Relaxed point defects in CoAs3 (Im-3)

Each is one defect in a periodic cell, named by the atoms that it adds and removes. Nearby atoms may have rearranged, and its site needn't be the most stable one. Unless it was free, the lattice is the bulk crystal's, which may come from another functional.

One Co vacancy (As48Co15, charge +1), relaxed in r2SCAN:
63
Lattice="-8.2001 -8.2001 0 -8.2001 0 -8.2001 0 -8.2001 -8.2001" pbc="T T T"
As -12.341 -13.577 -15.158
As -12.301 -11.07 -15.124
Co -10.253 -10.25 -14.354
As -8.205 -9.432 -13.584
As -8.162 -6.925 -13.552
As -9.511 -12.302 -13.539
As -13.581 -15.142 -12.349
As -11.081 -15.1 -12.321
As -13.536 -9.497 -12.296
As -11.067 -9.502 -12.296
As -15.12 -12.301 -11.078
As -9.5 -12.299 -11.07
As -8.201 -9.444 -10.999
As -8.206 -6.965 -10.99
Co -10.249 -14.349 -10.256
Co -14.354 -10.252 -10.254
Co -10.252 -10.251 -10.251
Co -6.153 -10.253 -10.254
Co -6.157 -6.153 -10.261
Co -10.25 -6.149 -10.257
As -12.301 -13.541 -9.497
As -12.303 -11.066 -9.503
As -13.583 -8.205 -9.431
As -10.997 -8.195 -9.445
As -5.392 -8.204 -9.447
As -2.803 -8.198 -9.44
As -9.42 -13.598 -8.19
As -6.919 -13.56 -8.16
As -9.439 -11.008 -8.215
As -6.965 -10.989 -8.219
As -9.456 -5.387 -8.193
As -6.97 -5.402 -8.188
As -9.439 -2.797 -8.212
As -6.971 -2.806 -8.211
As -13.538 -8.209 -6.961
As -10.964 -8.206 -6.974
As -5.39 -8.195 -6.968
As -2.795 -8.198 -6.971
As -4.107 -5.336 -6.903
As -4.103 -2.848 -6.919
Co -6.146 -10.265 -6.157
Co -10.253 -10.25 -6.154
Co -10.258 -6.16 -6.151
Co -6.15 -6.15 -6.154
Co -2.043 -6.141 -6.162
Co -6.159 -2.037 -6.149
As -8.201 -9.452 -5.39
As -8.194 -6.964 -5.407
As -6.966 -12.293 -5.347
As -6.915 -4.107 -5.34
As -1.341 -4.094 -5.337
As -5.332 -6.901 -4.121
As -2.845 -6.912 -4.119
As -5.341 -1.313 -4.087
As -2.867 -1.291 -4.095
As -6.911 -4.102 -2.861
As -1.306 -4.101 -2.865
As -8.203 -9.436 -2.805
As -8.2 -6.962 -2.814
Co -2.056 -2.047 -2.057
Co -6.144 -6.152 -2.047
As -4.095 -5.336 -1.321
As -4.104 -2.858 -1.309

One Co vacancy (As48Co15, charge -1, atomic moments summing to 1.7 μB), relaxed in r2SCAN:
63
Lattice="-8.2001 -8.2001 0 -8.2001 0 -8.2001 0 -8.2001 -8.2001" pbc="T T T"
As -12.338 -13.576 -15.13
As -12.301 -11.085 -15.12
Co -10.252 -10.25 -14.354
As -8.203 -9.416 -13.589
As -8.164 -6.925 -13.579
As -9.505 -12.303 -13.541
As -13.579 -15.138 -12.343
As -11.09 -15.107 -12.316
As -13.537 -9.501 -12.299
As -11.068 -9.504 -12.299
As -15.111 -12.3 -11.092
As -9.502 -12.302 -11.071
As -8.2 -9.44 -11.002
As -8.205 -6.965 -11.002
Co -10.251 -14.35 -10.254
Co -14.354 -10.252 -10.254
Co -6.154 -10.252 -10.255
Co -10.253 -10.249 -10.255
Co -6.155 -6.154 -10.252
Co -10.251 -6.149 -10.255
As -12.303 -13.538 -9.496
As -12.304 -11.062 -9.505
As -5.39 -8.196 -9.457
As -13.593 -8.205 -9.417
As -11.002 -8.196 -9.442
As -2.803 -8.196 -9.438
As -9.412 -13.593 -8.193
As -6.922 -13.565 -8.167
As -9.44 -11.001 -8.214
As -6.97 -10.988 -8.222
As -9.458 -5.39 -8.189
As -6.974 -5.398 -8.189
As -9.437 -2.796 -8.21
As -6.969 -2.802 -8.209
As -10.985 -8.205 -6.973
As -5.389 -8.193 -6.975
As -2.798 -8.197 -6.967
As -13.559 -8.196 -6.941
As -4.107 -5.336 -6.905
As -4.107 -2.848 -6.919
Co -10.252 -10.25 -6.154
Co -6.152 -10.247 -6.159
Co -10.251 -6.153 -6.154
Co -6.15 -6.151 -6.155
Co -2.05 -6.147 -6.154
Co -6.153 -2.055 -6.15
As -6.944 -12.307 -5.369
As -8.197 -9.452 -5.39
As -8.194 -6.964 -5.404
As -6.913 -4.11 -5.334
As -1.318 -4.094 -5.336
As -5.328 -6.905 -4.122
As -2.844 -6.909 -4.119
As -5.335 -1.314 -4.087
As -2.865 -1.298 -4.096
As -6.915 -4.109 -2.853
As -1.301 -4.102 -2.867
As -8.202 -9.439 -2.803
As -8.2 -6.964 -2.814
Co -6.146 -6.15 -2.058
Co -2.055 -2.05 -2.054
As -4.097 -5.337 -1.307
As -4.107 -2.861 -1.307

One Co vacancy (As48Co15, charge -3), relaxed in r2SCAN:
63
Lattice="-8.2001 -8.2001 0 -8.2001 0 -8.2001 0 -8.2001 -8.2001" pbc="T T T"
As -12.337 -13.579 -15.109
As -12.299 -11.097 -15.12
Co -10.251 -10.251 -14.355
As -8.205 -9.403 -13.588
As -8.168 -6.921 -13.602
As -9.501 -12.307 -13.546
As -13.584 -15.131 -12.337
As -11.102 -15.114 -12.313
As -13.535 -9.502 -12.302
As -11.067 -9.508 -12.301
As -15.108 -12.294 -11.107
As -9.501 -12.31 -11.074
As -8.196 -9.44 -10.999
As -8.204 -6.965 -11.012
Co -10.253 -14.352 -10.255
Co -10.251 -10.254 -10.256
Co -14.35 -10.249 -10.255
Co -6.151 -10.25 -10.255
Co -10.253 -6.153 -10.255
Co -6.156 -6.151 -10.237
As -12.305 -13.539 -9.494
As -12.304 -11.062 -9.506
As -5.385 -8.187 -9.47
As -13.595 -8.204 -9.403
As -11.006 -8.2 -9.442
As -2.802 -8.195 -9.435
As -9.403 -13.589 -8.197
As -6.921 -13.568 -8.173
As -9.441 -10.999 -8.21
As -6.974 -10.989 -8.225
As -9.463 -5.394 -8.188
As -6.98 -5.393 -8.188
As -9.435 -2.795 -8.208
As -6.966 -2.797 -8.208
As -11.003 -8.208 -6.976
As -5.388 -8.19 -6.981
As -2.801 -8.195 -6.963
As -13.574 -8.187 -6.922
As -4.109 -5.336 -6.906
As -4.111 -2.843 -6.919
Co -10.252 -10.25 -6.155
Co -6.155 -10.23 -6.157
Co -6.153 -6.15 -6.155
Co -10.245 -6.148 -6.162
Co -6.149 -2.069 -6.152
Co -2.06 -6.152 -6.147
As -6.931 -12.313 -5.388
As -8.193 -9.458 -5.389
As -8.196 -6.965 -5.403
As -6.914 -4.11 -5.328
As -1.302 -4.093 -5.333
As -5.325 -6.905 -4.122
As -2.842 -6.91 -4.122
As -5.328 -1.311 -4.085
As -2.861 -1.303 -4.098
As -1.298 -4.105 -2.866
As -8.198 -9.44 -2.802
As -8.199 -6.963 -2.815
As -6.918 -4.112 -2.839
Co -6.149 -6.148 -2.073
Co -2.05 -2.051 -2.053
As -4.1 -5.337 -1.298
As -4.107 -2.861 -1.309

One Co vacancy (As48Co15, charge -2, atomic moments summing to 0.8 μB), relaxed in r2SCAN:
63
Lattice="-8.2001 -8.2001 0 -8.2001 0 -8.2001 0 -8.2001 -8.2001" pbc="T T T"
As -12.359 -13.593 -15.118
As -12.307 -11.093 -15.114
Co -10.252 -10.251 -14.354
As -15.142 -12.313 -13.561
As -8.196 -9.408 -13.596
As -8.143 -6.908 -13.592
As -9.505 -12.307 -13.543
As -11.101 -15.114 -12.307
As -13.535 -9.5 -12.3
As -11.067 -9.506 -12.3
As -5.385 -6.931 -12.312
As -15.114 -12.296 -11.094
As -9.502 -12.306 -11.073
As -8.197 -9.438 -11.004
As -8.199 -6.959 -11
Co -10.251 -14.349 -10.254
Co -14.354 -10.252 -10.255
Co -6.153 -10.252 -10.255
Co -10.252 -10.249 -10.256
Co -10.251 -6.149 -10.255
Co -6.155 -6.154 -10.225
As -12.303 -13.541 -9.489
As -12.304 -11.062 -9.505
As -5.383 -8.193 -9.468
As -13.59 -8.208 -9.415
As -11 -8.196 -9.445
As -2.803 -8.192 -9.435
As -9.402 -13.585 -8.201
As -6.918 -13.572 -8.198
As -9.441 -11 -8.212
As -6.974 -10.999 -8.226
As -9.465 -5.39 -8.185
As -6.98 -5.395 -8.183
As -9.438 -2.793 -8.209
As -6.97 -2.802 -8.208
As -10.992 -8.209 -6.977
As -5.39 -8.196 -6.978
As -2.797 -8.194 -6.965
As -13.561 -8.189 -6.949
As -4.101 -5.339 -6.903
As -4.108 -2.848 -6.918
Co -10.252 -10.25 -6.154
Co -6.152 -10.243 -6.154
Co -10.263 -6.155 -6.156
Co -6.151 -6.151 -6.155
Co -2.039 -6.145 -6.152
Co -6.152 -2.058 -6.156
As -8.196 -9.453 -5.392
As -8.2 -6.962 -5.406
As -6.912 -4.106 -5.332
As -1.311 -4.091 -5.331
As -5.322 -6.907 -4.128
As -2.837 -6.91 -4.123
As -5.33 -1.304 -4.083
As -2.864 -1.3 -4.098
As -1.304 -4.102 -2.863
As -8.202 -9.439 -2.804
As -8.201 -6.96 -2.82
As -6.922 -4.111 -2.842
Co -6.148 -6.15 -2.085
Co -2.055 -2.049 -2.053
As -4.105 -5.343 -1.309
As -4.109 -2.864 -1.305

One As vacancy (As47Co16, charge +1), loosely relaxed in r2SCAN:
63
Lattice="-8.2001 -8.2001 0 -8.2001 0 -8.2001 0 -8.2001 -8.2001" pbc="T T T"
As -12.294 -13.543 -15.121
As -12.301 -11.062 -15.109
Co -14.303 -14.353 -14.4
Co -10.249 -10.222 -14.358
As -8.202 -9.194 -13.64
As -15.104 -12.348 -13.543
As -9.489 -12.269 -13.548
As -11.105 -15.098 -12.318
As -13.53 -9.495 -12.301
As -11.057 -9.503 -12.297
As -11.002 -6.939 -12.325
As -5.403 -6.938 -12.323
As -15.11 -12.305 -11.071
As -9.502 -12.302 -11.085
As -8.201 -9.457 -11.04
As -8.203 -7.044 -10.607
Co -10.261 -14.354 -10.278
Co -14.352 -10.253 -10.261
Co -10.252 -10.262 -10.26
Co -6.15 -10.262 -10.261
Co -10.223 -6.169 -10.242
Co -6.184 -6.169 -10.24
As -12.308 -13.548 -9.509
As -12.305 -11.066 -9.505
As -13.597 -8.205 -9.454
As -2.808 -8.206 -9.455
As -11.019 -8.222 -9.441
As -5.386 -8.222 -9.441
As -9.447 -13.597 -8.225
As -6.958 -13.597 -8.224
As -9.441 -11.013 -8.215
As -6.963 -11.013 -8.217
As -9.441 -5.352 -8.172
As -6.964 -5.352 -8.17
As -9.436 -2.766 -8.211
As -6.968 -2.766 -8.212
As -13.56 -8.198 -6.989
As -10.983 -8.206 -6.969
As -5.422 -8.206 -6.968
As -2.845 -8.199 -6.989
As -4.109 -5.344 -6.92
As -4.104 -2.863 -6.909
Co -6.158 -10.27 -6.15
Co -2.099 -6.155 -6.201
Co -6.156 -2.022 -6.158
Co -10.248 -10.269 -6.149
Co -10.256 -6.143 -6.147
Co -6.147 -6.143 -6.145
As -8.203 -9.451 -5.402
As -8.202 -6.954 -5.41
As -6.916 -4.068 -5.348
As -1.302 -4.148 -5.343
As -5.3 -6.898 -4.116
As -5.347 -1.302 -4.098
As -2.874 -1.295 -4.099
As -6.903 -4.101 -2.885
As -1.294 -4.105 -2.871
As -8.202 -9.444 -2.814
As -8.203 -6.965 -2.836
Co -6.145 -6.153 -2.076
Co -2.051 -2.054 -2.06
As -4.098 -5.348 -1.309
As -4.098 -2.865 -1.305

One As vacancy (As47Co16, charge -1, atomic moments summing to 1.8 μB), relaxed in r2SCAN:
63
Lattice="-8.2001 -8.2001 0 -8.2001 0 -8.2001 0 -8.2001 -8.2001" pbc="T T T"
As -12.272 -13.526 -15.116
As -12.285 -11.062 -15.119
Co -14.29 -14.336 -14.393
Co -10.243 -10.232 -14.359
As -8.203 -9.165 -13.657
As -15.109 -12.352 -13.544
As -9.483 -12.27 -13.549
As -11.117 -15.096 -12.323
As -13.523 -9.497 -12.305
As -11.046 -9.512 -12.304
As -10.975 -6.939 -12.334
As -5.429 -6.938 -12.333
As -15.108 -12.309 -11.072
As -9.506 -12.307 -11.085
As -8.202 -9.455 -11.042
As -8.202 -7.059 -10.605
Co -10.265 -14.353 -10.273
Co -14.353 -10.252 -10.266
Co -10.253 -10.265 -10.261
Co -6.151 -10.265 -10.261
Co -10.226 -6.167 -10.239
Co -6.179 -6.167 -10.239
As -12.316 -13.543 -9.502
As -12.307 -11.065 -9.516
As -2.801 -8.203 -9.45
As -13.603 -8.203 -9.45
As -11.02 -8.222 -9.437
As -5.384 -8.222 -9.437
As -9.443 -13.614 -8.208
As -6.962 -13.614 -8.208
As -9.444 -11.022 -8.217
As -6.96 -11.022 -8.217
As -9.442 -5.352 -8.172
As -6.963 -5.352 -8.171
As -9.436 -2.762 -8.212
As -6.968 -2.762 -8.212
As -13.596 -8.193 -6.974
As -10.994 -8.203 -6.964
As -5.411 -8.203 -6.964
As -2.809 -8.193 -6.975
As -4.133 -5.326 -6.916
As -4.12 -2.862 -6.919
Co -10.253 -10.271 -6.154
Co -6.151 -10.271 -6.154
Co -10.239 -6.142 -6.151
Co -6.166 -6.142 -6.151
Co -2.115 -6.136 -6.193
Co -6.162 -2.032 -6.159
As -8.202 -9.455 -5.405
As -8.203 -6.965 -5.4
As -1.296 -4.153 -5.344
As -6.922 -4.07 -5.349
As -5.287 -6.896 -4.122
As -5.359 -1.312 -4.104
As -2.882 -1.297 -4.104
As -6.898 -4.107 -2.885
As -1.297 -4.108 -2.872
As -8.202 -9.445 -2.819
As -8.202 -6.964 -2.827
Co -6.139 -6.153 -2.072
Co -2.052 -2.052 -2.066
As -4.088 -5.343 -1.302
As -4.097 -2.865 -1.316

One As vacancy (As47Co16, charge -3, atomic moments summing to 1.8 μB), relaxed in r2SCAN:
63
Lattice="-8.2001 -8.2001 0 -8.2001 0 -8.2001 0 -8.2001 -8.2001" pbc="T T T"
As -12.273 -13.532 -15.108
As -12.29 -11.066 -15.112
Co -14.298 -14.341 -14.383
Co -10.244 -10.258 -14.356
As -8.202 -9.217 -13.65
As -15.116 -12.356 -13.537
As -9.483 -12.282 -13.544
As -11.11 -15.097 -12.32
As -13.519 -9.504 -12.296
As -11.035 -9.509 -12.303
As -10.984 -6.919 -12.312
As -5.419 -6.919 -12.312
As -15.102 -12.313 -11.064
As -9.498 -12.297 -11.076
As -8.202 -6.933 -11.057
As -8.203 -9.381 -11.041
Co -10.258 -14.348 -10.261
Co -14.349 -10.25 -10.257
Co -10.245 -10.254 -10.256
Co -6.161 -10.254 -10.256
Co -10.257 -6.148 -10.214
Co -6.147 -6.148 -10.214
As -12.304 -13.531 -9.496
As -12.296 -11.06 -9.508
As -13.587 -8.203 -9.441
As -10.982 -8.201 -9.431
As -5.423 -8.201 -9.432
As -2.818 -8.202 -9.441
As -9.435 -13.622 -8.197
As -6.969 -13.622 -8.198
As -9.438 -11.02 -8.211
As -6.967 -11.02 -8.211
As -9.437 -5.392 -8.187
As -6.967 -5.392 -8.186
As -9.433 -2.791 -8.209
As -6.972 -2.792 -8.21
As -13.614 -8.201 -6.965
As -11 -8.206 -6.958
As -5.405 -8.207 -6.958
As -2.79 -8.201 -6.965
As -4.131 -5.332 -6.907
As -4.115 -2.866 -6.912
Co -10.231 -6.149 -6.15
Co -6.172 -6.15 -6.15
Co -2.106 -6.141 -6.183
Co -6.161 -2.058 -6.156
Co -10.254 -10.273 -6.15
Co -6.151 -10.274 -6.15
As -8.202 -9.461 -5.393
As -8.202 -6.976 -5.389
As -1.289 -4.156 -5.337
As -6.921 -4.083 -5.344
As -5.294 -6.897 -4.12
As -5.37 -1.309 -4.103
As -2.886 -1.304 -4.096
As -6.906 -4.097 -2.877
As -1.304 -4.112 -2.864
As -8.203 -9.447 -2.804
As -8.202 -6.969 -2.809
Co -6.146 -6.148 -2.061
Co -2.056 -2.05 -2.056
As -4.1 -5.33 -1.296
As -4.11 -2.86 -1.308

One As vacancy (As47Co16, charge +2, atomic moments summing to 0.8 μB), loosely relaxed in r2SCAN:
63
Lattice="-8.2001 -8.2001 0 -8.2001 0 -8.2001 0 -8.2001 -8.2001" pbc="T T T"
As -12.284 -13.538 -15.134
As -12.304 -11.057 -15.117
Co -14.284 -14.329 -14.407
Co -10.245 -10.212 -14.357
As -8.202 -9.509 -13.602
As -15.097 -12.34 -13.544
As -9.496 -12.287 -13.533
As -11.101 -15.098 -12.319
As -13.537 -9.489 -12.3
As -11.07 -9.488 -12.29
As -5.397 -6.928 -12.326
As -15.11 -12.302 -11.074
As -9.504 -12.299 -11.072
As -8.202 -9.451 -10.994
As -8.202 -7.023 -10.613
Co -10.259 -14.351 -10.278
Co -10.256 -10.256 -10.26
Co -6.149 -10.255 -10.259
Co -14.353 -10.25 -10.263
Co -10.224 -6.167 -10.241
Co -6.182 -6.166 -10.241
As -12.308 -13.543 -9.517
As -12.307 -11.062 -9.509
As -13.601 -8.2 -9.457
As -2.803 -8.201 -9.457
As -11.026 -8.217 -9.442
As -5.379 -8.216 -9.442
As -9.453 -13.591 -8.226
As -6.952 -13.591 -8.225
As -9.442 -11.009 -8.212
As -6.963 -11.009 -8.212
As -9.441 -5.351 -8.175
As -6.964 -5.351 -8.175
As -9.438 -2.769 -8.221
As -6.966 -2.769 -8.222
As -13.556 -8.181 -6.995
As -10.98 -8.205 -6.97
As -5.424 -8.205 -6.97
As -2.848 -8.181 -6.995
As -4.121 -5.338 -6.934
As -4.1 -2.857 -6.917
Co -10.258 -6.143 -6.151
Co -6.146 -6.144 -6.152
Co -2.12 -6.129 -6.207
Co -6.16 -2.012 -6.157
Co -10.247 -10.262 -6.148
Co -6.157 -10.262 -6.148
As -8.202 -9.447 -5.401
As -8.202 -6.957 -5.412
As -6.908 -4.087 -5.333
As -1.308 -4.14 -5.344
As -5.304 -6.898 -4.118
As -2.808 -6.928 -4.127
As -5.335 -1.288 -4.091
As -2.867 -1.29 -4.1
As -6.9 -4.098 -2.872
As -1.294 -4.103 -2.874
As -8.202 -9.442 -2.813
As -8.203 -6.964 -2.835
Co -6.147 -6.15 -2.078
Co -2.051 -2.05 -2.062
As -4.097 -5.343 -1.317
As -4.097 -2.862 -1.309

One As vacancy (As47Co16, charge -2, atomic moments summing to 1 μB), relaxed in r2SCAN:
63
Lattice="-8.2001 -8.2001 0 -8.2001 0 -8.2001 0 -8.2001 -8.2001" pbc="T T T"
As -12.272 -13.526 -15.109
As -12.283 -11.06 -15.117
Co -14.297 -14.335 -14.392
Co -10.237 -10.242 -14.359
As -8.202 -9.171 -13.657
As -15.116 -12.353 -13.543
As -9.483 -12.275 -13.548
As -11.117 -15.098 -12.326
As -13.521 -9.502 -12.302
As -11.04 -9.508 -12.307
As -10.976 -6.928 -12.326
As -5.429 -6.927 -12.327
As -15.105 -12.315 -11.07
As -9.503 -12.303 -11.083
As -8.202 -9.432 -11.045
As -8.202 -7.029 -10.72
Co -10.261 -14.352 -10.272
Co -14.352 -10.254 -10.263
Co -10.251 -10.26 -10.261
Co -6.154 -10.26 -10.261
Co -10.251 -6.158 -10.224
Co -6.154 -6.158 -10.224
As -12.305 -13.536 -9.495
As -12.303 -11.063 -9.515
As -13.601 -8.204 -9.447
As -11.014 -8.214 -9.434
As -5.391 -8.214 -9.434
As -2.803 -8.205 -9.447
As -9.438 -13.618 -8.207
As -6.968 -13.617 -8.207
As -9.44 -11.02 -8.216
As -6.964 -11.019 -8.215
As -9.442 -5.367 -8.178
As -6.963 -5.366 -8.178
As -9.433 -2.776 -8.211
As -6.971 -2.776 -8.211
As -13.61 -8.194 -6.971
As -10.999 -8.205 -6.962
As -5.406 -8.204 -6.962
As -2.795 -8.195 -6.971
As -4.134 -5.326 -6.908
As -4.12 -2.86 -6.917
Co -10.253 -10.271 -6.155
Co -6.15 -10.271 -6.155
Co -10.235 -6.145 -6.153
Co -6.171 -6.144 -6.153
Co -2.109 -6.136 -6.191
Co -6.167 -2.041 -6.159
As -8.202 -9.456 -5.401
As -8.203 -6.971 -5.398
As -1.29 -4.154 -5.343
As -6.921 -4.074 -5.348
As -5.288 -6.897 -4.126
As -5.365 -1.308 -4.106
As -2.883 -1.303 -4.102
As -6.902 -4.103 -2.883
As -1.3 -4.115 -2.87
As -8.202 -9.448 -2.814
As -8.202 -6.969 -2.823
Co -6.143 -6.152 -2.072
Co -2.051 -2.054 -2.063
As -4.099 -5.335 -1.295
As -4.101 -2.863 -1.315

One As vacancy (As47Co16, charge -4, atomic moments summing to 0.9 μB), relaxed in r2SCAN:
63
Lattice="-8.2001 -8.2001 0 -8.2001 0 -8.2001 0 -8.2001 -8.2001" pbc="T T T"
As -12.266 -13.523 -15.11
As -12.291 -11.061 -15.12
Co -14.229 -14.291 -14.404
Co -10.249 -10.261 -14.357
As -8.211 -9.221 -13.634
As -15.093 -12.377 -13.548
As -9.485 -12.287 -13.546
As -13.653 -15.092 -12.349
As -11.124 -15.101 -12.324
As -13.515 -9.504 -12.29
As -11.029 -9.519 -12.3
As -10.986 -6.926 -12.313
As -15.102 -12.313 -11.068
As -9.505 -12.304 -11.079
As -8.211 -6.939 -11.065
As -8.207 -9.39 -11.026
Co -10.254 -14.356 -10.263
Co -10.246 -10.263 -10.251
Co -6.162 -10.256 -10.251
Co -14.345 -10.251 -10.249
Co -10.261 -6.151 -10.221
Co -6.149 -6.145 -10.22
As -12.3 -13.535 -9.505
As -12.292 -11.064 -9.502
As -13.58 -8.201 -9.431
As -10.973 -8.204 -9.422
As -5.424 -8.198 -9.441
As -2.814 -8.204 -9.446
As -6.962 -13.66 -8.171
As -9.43 -13.62 -8.197
As -9.437 -11.018 -8.206
As -6.968 -11.026 -8.202
As -9.444 -5.395 -8.192
As -6.971 -5.392 -8.191
As -9.431 -2.788 -8.207
As -6.971 -2.789 -8.201
As -13.648 -8.161 -6.953
As -11.003 -8.214 -6.954
As -5.41 -8.201 -6.965
As -2.789 -8.204 -6.972
As -4.139 -5.326 -6.912
As -4.114 -2.854 -6.905
Co -10.231 -6.148 -6.158
Co -2.115 -6.143 -6.185
Co -10.248 -10.272 -6.143
Co -6.151 -10.263 -6.146
Co -6.178 -6.147 -6.148
Co -6.16 -2.051 -6.15
As -8.2 -9.464 -5.387
As -8.209 -6.978 -5.395
As -1.283 -4.157 -5.34
As -6.92 -4.076 -5.337
As -5.293 -6.895 -4.121
As -5.366 -1.309 -4.099
As -2.889 -1.314 -4.094
As -6.911 -4.099 -2.864
As -1.308 -4.116 -2.874
As -8.202 -9.454 -2.799
As -8.2 -6.975 -2.812
Co -6.147 -6.152 -2.06
Co -2.052 -2.054 -2.057
As -4.098 -5.327 -1.301
As -4.109 -2.861 -1.314

One interstitial Co atom (As48Co17, charge +1, atomic moments summing to 2 μB), loosely relaxed in r2SCAN:
65
Lattice="-8.2001 -8.2001 0 -8.2001 0 -8.2001 0 -8.2001 -8.2001" pbc="T T T"
As -12.311 -13.527 -15.093
As -12.329 -11.05 -15.106
Co -10.267 -10.228 -14.366
Co -14.361 -14.332 -14.345
As -8.213 -9.397 -13.591
As -8.212 -6.927 -13.589
As -15.115 -12.282 -13.534
As -9.51 -12.287 -13.529
As -13.547 -15.083 -12.304
As -11.077 -15.086 -12.305
As -13.547 -9.481 -12.291
As -11.069 -9.478 -12.293
As -15.116 -12.289 -11.069
As -9.509 -12.285 -11.064
As -8.214 -6.951 -11.004
As -8.212 -9.419 -10.945
Co -10.253 -10.232 -10.251
Co -6.172 -10.233 -10.253
Co -10.264 -6.144 -10.25
Co -10.263 -14.333 -10.247
Co -14.347 -10.238 -10.244
Co -6.167 -6.145 -10.246
As -12.312 -13.526 -9.495
As -12.29 -11.051 -9.509
As -13.602 -8.181 -9.434
As -11.011 -8.191 -9.436
As -5.415 -8.192 -9.435
As -2.823 -8.179 -9.434
As -9.45 -13.577 -8.189
As -6.976 -13.576 -8.186
As -9.446 -10.984 -8.206
As -6.979 -10.984 -8.207
As -9.449 -5.489 -8.189
As -6.976 -5.486 -8.184
As -9.627 -2.947 -8.225
As -6.806 -2.94 -8.225
Co -8.224 -1.255 -7.833
As -13.595 -8.172 -6.967
As -10.999 -8.193 -6.962
As -5.429 -8.19 -6.961
As -2.83 -8.175 -6.967
As -4.113 -5.326 -6.894
As -4.098 -2.85 -6.908
Co -6.159 -2.027 -6.167
Co -10.257 -10.234 -6.143
Co -6.17 -10.232 -6.144
Co -10.258 -6.147 -6.144
Co -6.164 -6.143 -6.14
Co -2.062 -6.133 -6.148
As -8.213 -9.423 -5.389
As -8.211 -6.95 -5.372
As -6.918 -4.084 -5.329
As -1.311 -4.084 -5.334
As -5.348 -6.887 -4.101
As -2.878 -6.885 -4.108
As -5.357 -1.276 -4.094
As -2.88 -1.28 -4.091
As -6.916 -4.086 -2.864
As -1.307 -4.088 -2.868
As -8.213 -9.42 -2.759
As -8.215 -6.946 -2.792
Co -6.166 -6.135 -2.044
Co -2.081 -2.037 -2.044
As -4.117 -5.327 -1.294
As -4.137 -2.851 -1.306

One interstitial Co atom (As48Co17, charge +3), relaxed in r2SCAN:
65
Lattice="-8.2001 -8.2001 0 -8.2001 0 -8.2001 0 -8.2001 -8.2001" pbc="T T T"
As -12.298 -13.517 -15.106
Co -14.348 -14.311 -14.358
Co -10.228 -10.201 -14.413
As -8.202 -9.378 -13.648
As -8.201 -6.922 -13.628
As -15.105 -12.267 -13.538
As -9.484 -12.278 -13.543
As -13.534 -15.065 -12.323
As -11.068 -15.062 -12.309
As -13.543 -9.454 -12.282
As -11.056 -9.457 -12.311
As -15.12 -12.279 -11.074
As -9.493 -12.266 -11.077
As -8.2 -9.415 -10.985
As -8.2 -6.948 -11.03
Co -10.252 -14.311 -10.256
Co -10.242 -10.217 -10.274
Co -6.159 -10.22 -10.273
Co -10.243 -6.138 -10.27
Co -6.158 -6.139 -10.267
Co -14.376 -10.203 -10.205
As -12.304 -13.517 -9.509
As -12.272 -11.04 -9.508
As -10.99 -8.179 -9.449
As -5.411 -8.181 -9.448
As -13.567 -8.144 -9.432
As -2.834 -8.142 -9.434
As -6.964 -13.551 -8.201
As -9.437 -13.55 -8.203
As -9.434 -10.962 -8.216
As -6.969 -10.963 -8.215
As -9.439 -5.509 -8.2
As -6.964 -5.509 -8.198
As -9.745 -2.995 -8.208
As -6.659 -2.993 -8.207
Co -8.203 -1.462 -8.148
As -10.984 -8.178 -6.967
As -5.419 -8.178 -6.966
As -13.562 -8.144 -6.979
As -2.841 -8.144 -6.98
As -12.272 -11.041 -6.921
As -4.132 -11.042 -6.92
As -4.104 -5.317 -6.906
Co -10.245 -6.133 -6.151
Co -2.053 -6.112 -6.16
Co -6.175 -2 -6.211
Co -10.242 -10.216 -6.139
Co -6.162 -10.216 -6.138
Co -6.155 -6.132 -6.149
As -8.202 -9.41 -5.412
As -8.2 -6.94 -5.379
As -6.918 -4.077 -5.342
As -1.297 -4.067 -5.339
As -5.333 -6.862 -4.107
As -2.867 -6.866 -4.124
As -5.346 -1.256 -4.109
As -2.858 -1.253 -4.083
As -6.907 -4.068 -2.876
As -1.281 -4.077 -2.875
As -8.199 -9.383 -2.765
As -8.201 -6.917 -2.796
Co -6.149 -6.113 -2.054
Co -2.023 -2.001 -2.005
As -4.097 -5.318 -1.308
As -4.127 -2.84 -1.309

One interstitial Co atom (As48Co17, charge -1), loosely relaxed in r2SCAN:
65
Lattice="-8.2001 -8.2001 0 -8.2001 0 -8.2001 0 -8.2001 -8.2001" pbc="T T T"
As -12.301 -13.532 -15.087
As -12.337 -11.054 -15.102
Co -14.343 -14.339 -14.337
Co -10.29 -10.277 -14.344
As -8.208 -9.368 -13.874
As -8.195 -6.931 -13.588
As -15.098 -12.288 -13.516
As -9.49 -12.296 -13.522
As -13.536 -15.089 -12.293
As -11.064 -15.095 -12.293
As -13.538 -9.48 -12.288
As -11.057 -9.492 -12.298
As -9.497 -12.284 -11.059
As -15.1 -12.276 -11.046
As -8.21 -9.43 -11.003
As -8.195 -6.975 -10.995
Co -10.239 -14.329 -10.239
Co -14.338 -10.229 -10.238
Co -10.257 -10.242 -10.242
Co -6.173 -10.237 -10.242
Co -10.25 -6.162 -10.248
Co -6.153 -6.129 -10.238
As -12.297 -13.534 -9.48
As -12.305 -11.057 -9.493
As -13.591 -8.183 -9.423
As -11.003 -8.206 -9.432
As -5.441 -8.19 -9.418
As -2.727 -8.19 -9.406
As -9.43 -13.572 -8.178
As -6.963 -13.585 -8.174
As -9.442 -10.976 -8.2
As -6.976 -10.975 -8.201
As -9.416 -5.569 -8.181
As -6.956 -5.407 -8.176
As -9.674 -3.063 -8.22
As -7.011 -2.719 -8.201
Co -8.836 -1.089 -8.074
As -13.581 -8.186 -6.953
As -10.999 -8.204 -6.952
As -5.437 -8.192 -6.963
As -2.67 -8.188 -6.999
As -4.097 -5.34 -6.888
As -4.096 -2.865 -6.895
Co -6.119 -2.045 -6.15
Co -10.25 -10.24 -6.135
Co -6.176 -10.234 -6.137
Co -10.246 -6.161 -6.133
Co -6.154 -6.136 -6.136
Co -2.039 -6.124 -6.135
As -8.206 -9.424 -5.379
As -8.194 -6.957 -5.372
As -6.896 -4.074 -5.333
As -1.293 -4.084 -5.321
As -5.332 -6.885 -4.097
As -2.862 -6.893 -4.107
As -5.356 -1.285 -4.08
As -2.877 -1.295 -4.076
As -6.904 -4.083 -2.861
As -1.29 -4.1 -2.855
As -8.197 -6.938 -2.789
As -8.21 -9.402 -2.672
Co -2.071 -2.06 -2.052
Co -6.149 -6.135 -2.039
As -4.101 -5.33 -1.288
As -4.128 -2.854 -1.296
